Relaxed structures: Fm-3m Au(111) on I-42d CuInS2(101)

14 cells of Au(111) on 3 of CuInS2(101), with [11-2] along [1-3-1]; the film is strained by +2.8% and −3.0% in the plane and +0.2% along its normal. The learned potential PET-MAD placed the film on the substrate, for up to three pairs of terminations. DFT then relaxed up to 6 Å on each side of the interface, with the rest of the substrate held and the rest of the film rigid, and the same atoms of each slab alone.

The interface (Au70Cu30In30S60), relaxed in r2SCAN+rVV10:
190
Lattice="8.2456 6.1944 0 -8.2456 6.1944 0 0 0 50.4" pbc="T T F"
S 1.465 2.058 7.576
S -1.284 8.253 7.576
S 4.213 8.253 7.576
Cu -0.006 0.662 8.213
Cu -2.754 6.857 8.213
Cu 2.743 6.857 8.213
Cu 0.31 3.42 8.864
Cu -2.439 9.614 8.864
Cu 3.059 9.614 8.864
S -4.255 5.568 9.043
S 1.242 5.568 9.043
S 6.739 5.568 9.043
In -5.601 7.635 9.624
In -0.104 7.635 9.624
In 5.393 7.635 9.624
S -1.273 3.237 10.407
S 4.224 3.237 10.407
S 1.476 9.432 10.407
In -2.747 5.154 10.992
In 2.75 5.154 10.992
In 0.001 11.348 10.992
S -6.851 7.053 11.731
S -1.354 7.053 11.731
S 4.143 7.053 11.731
Cu 0.013 2.629 12.214
Cu -2.736 8.823 12.214
Cu 2.762 8.823 12.214
S -4.282 4.486 12.826
S 1.215 4.486 12.826
S -1.534 10.68 12.826
Cu -5.497 6.339 13.441
Cu 0 6.339 13.441
Cu 5.497 6.339 13.441
S -1.374 1.927 13.914
S -4.123 8.122 13.914
S 1.374 8.122 13.914
In -2.748 3.852 14.673
In 2.748 3.852 14.673
In 0 10.046 14.673
S -6.712 5.705 15.289
S -1.215 5.705 15.289
S 4.282 5.705 15.289
In 0 1.364 15.905
In -2.748 7.559 15.905
In 2.748 7.559 15.905
S -4.123 3.289 16.663
S 1.374 3.289 16.663
S -1.374 9.483 16.663
Cu -5.497 5.071 17.136
Cu 0 5.071 17.136
Cu 5.497 5.071 17.136
S -4.282 6.925 17.752
S 1.215 6.925 17.752
S 6.712 6.925 17.752
Cu -2.748 2.584 18.368
Cu 2.748 2.584 18.368
Cu 0 8.778 18.368
S -1.374 4.367 18.84
S 4.123 4.367 18.84
S 1.374 10.561 18.84
In 0 0.097 19.599
In -2.748 6.291 19.599
In 2.749 6.291 19.599
S 1.534 1.95 20.215
S -1.215 8.144 20.215
S 4.282 8.144 20.215
In 0 3.803 20.831
In -2.748 9.998 20.831
In 2.748 9.998 20.831
S -4.123 5.728 21.59
S 1.374 5.728 21.59
S 6.871 5.728 21.59
Cu -5.497 7.51 22.062
Cu 0 7.51 22.062
Cu 5.497 7.51 22.062
S -1.534 3.17 22.678
S 3.963 3.17 22.678
S 1.215 9.364 22.678
Cu -2.748 5.023 23.294
Cu 2.748 5.023 23.294
Cu 0 11.217 23.294
S -6.871 6.806 23.767
S -1.374 6.806 23.767
S 4.123 6.806 23.767
In 0 2.536 24.526
In -2.748 8.73 24.526
In 2.748 8.73 24.526
S -3.963 4.389 25.141
S 1.534 4.389 25.141
S -1.215 10.584 25.141
In -5.497 6.243 25.757
In 0 6.243 25.757
In 5.497 6.243 25.757
S -1.382 1.982 26.509
S -4.133 8.169 26.499
S 1.37 8.17 26.508
Cu -2.778 3.742 27.033
Cu 2.753 3.761 27.008
Cu 0.002 9.95 27.007
S -7.036 5.62 27.599
S -1.531 5.602 27.583
S 3.961 5.629 27.584
Cu -0.015 1.297 28.222
Cu -2.798 7.434 28.215
Cu 2.724 7.474 28.225
S 1.434 3.011 28.725
S -1.393 9.203 28.66
S 4.114 9.226 28.746
In 5.647 5.054 29.346
In -5.44 5.021 29.435
In 0.126 4.998 29.363
S -3.956 6.859 30.076
S 1.527 6.875 30.073
S 7.036 6.93 30.069
In -0.253 8.473 30.789
In -2.95 2.368 30.883
In 2.648 2.381 30.861
S -1.524 4.543 31.138
S 4.02 4.565 31.14
S 1.143 10.594 31.195
Au 1.27 1.84 33.13
Au 3.636 7.194 33.079
Au 5.354 4.867 33.235
Au -2.361 6.206 33.185
Au 0.678 6.798 33.216
Au -1.25 8.795 33.238
Au -0.013 11.652 33.215
Au -1.756 1.397 33.286
Au -3.558 3.577 33.337
Au -0.44 4.037 33.259
Au 2.364 4.604 33.311
Au -5.219 5.848 33.341
Au 1.883 9.399 33.299
Au -4.119 8.421 33.391
Au -0.158 0.859 35.58
Au 0.995 3.517 35.606
Au -3.659 5.278 35.646
Au -0.734 5.744 35.615
Au 2.205 6.199 35.613
Au 5.11 6.596 35.632
Au 0.426 8.407 35.626
Au -1.358 10.602 35.564
Au -1.901 3.071 35.663
Au 3.954 3.954 35.678
Au -5.503 7.486 35.694
Au -2.503 7.926 35.659
Au 3.343 8.811 35.666
Au 1.579 11.037 35.656
Au -0.327 2.518 37.996
Au 2.618 2.96 37.996
Au -5.039 4.288 37.996
Au -2.094 4.73 37.996
Au 0.851 5.173 37.996
Au 3.796 5.615 37.996
Au 6.741 6.058 37.996
Au -6.806 6.5 37.996
Au -3.861 6.942 37.996
Au -0.916 7.385 37.996
Au 2.029 7.827 37.996
Au 4.974 8.27 37.996
Au -2.683 9.597 37.996
Au 0.262 10.04 37.996
Au -1.695 1.494 40.37
Au 1.25 1.936 40.37
Au -3.462 3.706 40.37
Au -0.517 4.148 40.37
Au 2.428 4.591 40.37
Au 5.373 5.033 40.37
Au -5.229 5.918 40.37
Au -2.284 6.361 40.37
Au 0.661 6.803 40.37
Au 3.606 7.245 40.37
Au -4.051 8.573 40.37
Au -1.106 9.015 40.37
Au 1.839 9.458 40.37
Au 0.072 11.67 40.37
Au -0.119 0.92 42.803
Au -1.886 3.132 42.803
Au 1.059 3.574 42.803
Au 4.003 4.017 42.803
Au -3.653 5.344 42.803
Au -0.708 5.787 42.803
Au 2.237 6.229 42.803
Au 5.181 6.671 42.803
Au -5.42 7.556 42.803
Au -2.475 7.999 42.803
Au 0.47 8.441 42.803
Au 3.414 8.884 42.803
Au -1.297 10.653 42.803
Au 1.648 11.096 42.803

The strained slab of Fm-3m Au(111) alone (Au70), relaxed in r2SCAN+rVV10:
70
Lattice="8.2456 6.1944 0 -8.2456 6.1944 0 0 0 23.04" pbc="T T F"
Au -1.773 1.428 6.782
Au 1.17 1.87 6.783
Au -3.539 3.641 6.783
Au -0.597 4.083 6.783
Au 2.347 4.525 6.785
Au 5.294 4.968 6.783
Au -5.307 5.852 6.785
Au -2.362 6.297 6.783
Au 0.581 6.738 6.784
Au 3.527 7.18 6.785
Au -4.131 8.508 6.784
Au -1.186 8.95 6.783
Au 1.76 9.392 6.784
Au -0.008 11.604 6.783
Au -0.188 0.873 9.179
Au -1.955 3.085 9.179
Au 0.989 3.528 9.179
Au 3.936 3.971 9.179
Au -3.722 5.298 9.179
Au -0.778 5.739 9.179
Au 2.168 6.183 9.179
Au 5.114 6.625 9.179
Au -5.489 7.511 9.179
Au -2.544 7.952 9.179
Au 0.4 8.394 9.179
Au 3.346 8.837 9.179
Au -1.365 10.607 9.179
Au 1.579 11.049 9.179
Au -0.361 2.53 11.526
Au 2.584 2.973 11.526
Au -5.073 4.3 11.526
Au -2.128 4.743 11.526
Au 0.817 5.185 11.526
Au 3.762 5.628 11.526
Au 6.707 6.07 11.526
Au -6.84 6.513 11.526
Au -3.895 6.955 11.526
Au -0.95 7.397 11.526
Au 1.995 7.84 11.526
Au 4.94 8.282 11.526
Au -2.717 9.61 11.526
Au 0.228 10.052 11.526
Au -1.729 1.506 13.9
Au 1.216 1.949 13.9
Au -3.496 3.718 13.9
Au -0.551 4.161 13.9
Au 2.394 4.603 13.9
Au 5.339 5.046 13.9
Au -5.263 5.931 13.9
Au -2.318 6.373 13.9
Au 0.627 6.816 13.9
Au 3.572 7.258 13.9
Au -4.085 8.585 13.9
Au -1.14 9.028 13.9
Au 1.805 9.47 13.9
Au 0.038 11.682 13.9
Au -0.153 0.932 16.332
Au -1.92 3.144 16.332
Au 1.025 3.587 16.332
Au 3.97 4.029 16.332
Au -3.687 5.357 16.332
Au -0.742 5.799 16.332
Au 2.203 6.242 16.332
Au 5.148 6.684 16.332
Au -5.454 7.569 16.332
Au -2.509 8.011 16.332
Au 0.436 8.454 16.332
Au 3.381 8.896 16.332
Au -1.331 10.666 16.332
Au 1.614 11.108 16.332

The interface (Au70Cu30In30S60), relaxed in r2SCAN+rVV10:
190
Lattice="8.2456 6.1944 0 -8.2456 6.1944 0 0 0 50.4" pbc="T T F"
S -4.144 5.666 7.558
S 1.353 5.666 7.558
S 6.85 5.666 7.558
S -1.138 3.288 8.759
S 4.359 3.288 8.759
In -5.107 7.411 8.843
In 0.39 7.411 8.843
In 5.887 7.411 8.843
S 1.611 9.483 8.759
In -2.731 5.019 9.423
In 2.766 5.019 9.423
In 0.017 11.214 9.423
S -6.98 7.021 10.341
S -1.483 7.021 10.341
S 4.014 7.021 10.341
Cu -0.102 2.672 10.698
Cu -2.851 8.867 10.698
Cu 2.646 8.867 10.698
S -4.26 4.461 11.342
S 1.237 4.461 11.342
S -1.512 10.655 11.342
Cu -5.479 6.309 11.945
Cu 0.018 6.309 11.945
Cu 5.515 6.309 11.945
S -1.388 1.922 12.454
S -4.137 8.117 12.454
S 1.36 8.117 12.454
In -2.748 3.852 13.202
In 2.748 3.852 13.202
In 0 10.046 13.202
S -6.712 5.705 13.818
S -1.215 5.705 13.818
S 4.282 5.705 13.818
In 0 1.364 14.434
In -2.748 7.559 14.434
In 2.748 7.559 14.434
S -4.123 3.289 15.193
S 1.374 3.289 15.193
S -1.374 9.483 15.193
Cu -5.497 5.071 15.665
Cu 0 5.071 15.665
Cu 5.497 5.071 15.665
S -4.282 6.925 16.281
S 1.215 6.925 16.281
S 6.712 6.925 16.281
Cu -2.748 2.584 16.897
Cu 2.748 2.584 16.897
Cu 0 8.778 16.897
S -1.374 4.367 17.37
S 4.123 4.367 17.37
S 1.374 10.561 17.37
In 0 0.097 18.129
In -2.748 6.291 18.129
In 2.749 6.291 18.129
S 1.534 1.95 18.744
S -1.215 8.144 18.744
S 4.282 8.144 18.744
In 0 3.803 19.36
In -2.748 9.998 19.36
In 2.748 9.998 19.36
S -4.123 5.728 20.119
S 1.374 5.728 20.119
S 6.871 5.728 20.119
Cu -5.497 7.51 20.592
Cu 0 7.51 20.592
Cu 5.497 7.51 20.592
S -1.534 3.17 21.207
S 3.963 3.17 21.207
S 1.215 9.364 21.207
Cu -2.748 5.023 21.823
Cu 2.748 5.023 21.823
Cu 0 11.217 21.823
S -6.871 6.806 22.296
S -1.374 6.806 22.296
S 4.123 6.806 22.296
In 0 2.536 23.055
In -2.748 8.73 23.055
In 2.748 8.73 23.055
S -3.963 4.389 23.671
S 1.534 4.389 23.671
S -1.215 10.584 23.671
In -5.497 6.243 24.287
In 0 6.243 24.287
In 5.497 6.243 24.287
S -1.374 1.972 25.045
S -4.123 8.167 25.045
S 1.374 8.167 25.045
Cu -2.748 3.755 25.518
Cu 2.748 3.755 25.518
Cu 0 9.95 25.518
S -7.031 5.609 26.134
S -1.534 5.609 26.134
S 3.963 5.609 26.134
Cu -0.011 1.255 26.755
Cu -2.804 7.421 26.825
Cu 2.712 7.425 26.772
S 1.33 3.071 27.179
S -1.377 9.211 27.199
S 4.08 9.23 27.153
In 5.513 4.948 27.965
In -5.455 4.999 27.958
In 0 5.011 27.987
S 7.086 6.756 28.628
S -3.984 6.827 28.747
S 1.59 6.781 28.68
In -2.698 2.456 29.072
In 2.684 2.486 29.173
In 0.032 8.661 29.18
S -1.67 4.596 29.782
S 4.09 4.397 29.943
S 1.376 10.634 29.946
Cu 2.863 6.236 30.52
Cu -8.04 6.301 30.458
S 1.101 2.065 30.991
Cu -3.043 6.232 30.978
S -1.362 7.869 31.01
S 4.223 7.933 30.986
Cu 2.97 9.747 31.203
Cu -0.406 3.7 31.322
Cu -2.902 9.435 31.358
Au -4.901 5.461 32.946
Au -2.017 5.021 33.14
Au 2.593 6.763 33.215
Au -0.221 7.275 33.21
Au 0.304 12.094 33.171
Au 2.111 1.911 33.26
Au 3.797 4.209 33.25
Au 0.894 4.608 33.327
Au 5.666 6.302 33.274
Au -3.306 7.665 33.298
Au 4.45 9.001 33.343
Au 1.485 9.523 33.332
Au -0.927 2.329 33.43
Au -1.425 9.953 33.389
Au -0.521 5.584 35.619
Au -3.425 6.002 35.621
Au -6.329 6.416 35.574
Au 4.235 7.324 35.639
Au 1.282 7.762 35.631
Au -1.662 8.212 35.643
Au -4.62 8.653 35.633
Au 3.085 9.996 35.645
Au 0.734 2.899 35.681
Au -2.254 3.369 35.686
Au 5.388 4.674 35.678
Au 2.468 5.133 35.664
Au 7.217 6.861 35.684
Au 0.145 10.432 35.693
Au 0.543 1.241 38.006
Au 2.309 3.453 38.006
Au -0.635 3.896 38.006
Au -3.58 4.338 38.006
Au 4.076 5.666 38.006
Au 1.131 6.108 38.006
Au -1.813 6.551 38.006
Au -4.758 6.993 38.006
Au 5.843 7.878 38.006
Au 2.898 8.32 38.006
Au -0.046 8.763 38.006
Au -2.991 9.205 38.006
Au 1.72 10.975 38.006
Au -1.224 11.418 38.006
Au 2.12 1.823 40.38
Au -0.825 2.266 40.38
Au 3.886 4.035 40.38
Au 0.942 4.478 40.38
Au -2.003 4.92 40.38
Au -4.948 5.363 40.38
Au 5.653 6.248 40.38
Au 2.709 6.69 40.38
Au -0.236 7.133 40.38
Au -3.181 7.575 40.38
Au 4.475 8.902 40.38
Au 1.531 9.345 40.38
Au -1.414 9.787 40.38
Au 0.353 12 40.38
Au 0.75 2.84 42.813
Au -2.195 3.282 42.813
Au 5.462 4.609 42.813
Au 2.517 5.052 42.813
Au -0.428 5.494 42.813
Au -3.373 5.937 42.813
Au -6.317 6.379 42.813
Au 7.229 6.822 42.813
Au 4.284 7.264 42.813
Au 1.339 7.707 42.813
Au -1.606 8.149 42.813
Au -4.551 8.592 42.813
Au 3.106 9.919 42.813
Au 0.161 10.361 42.813
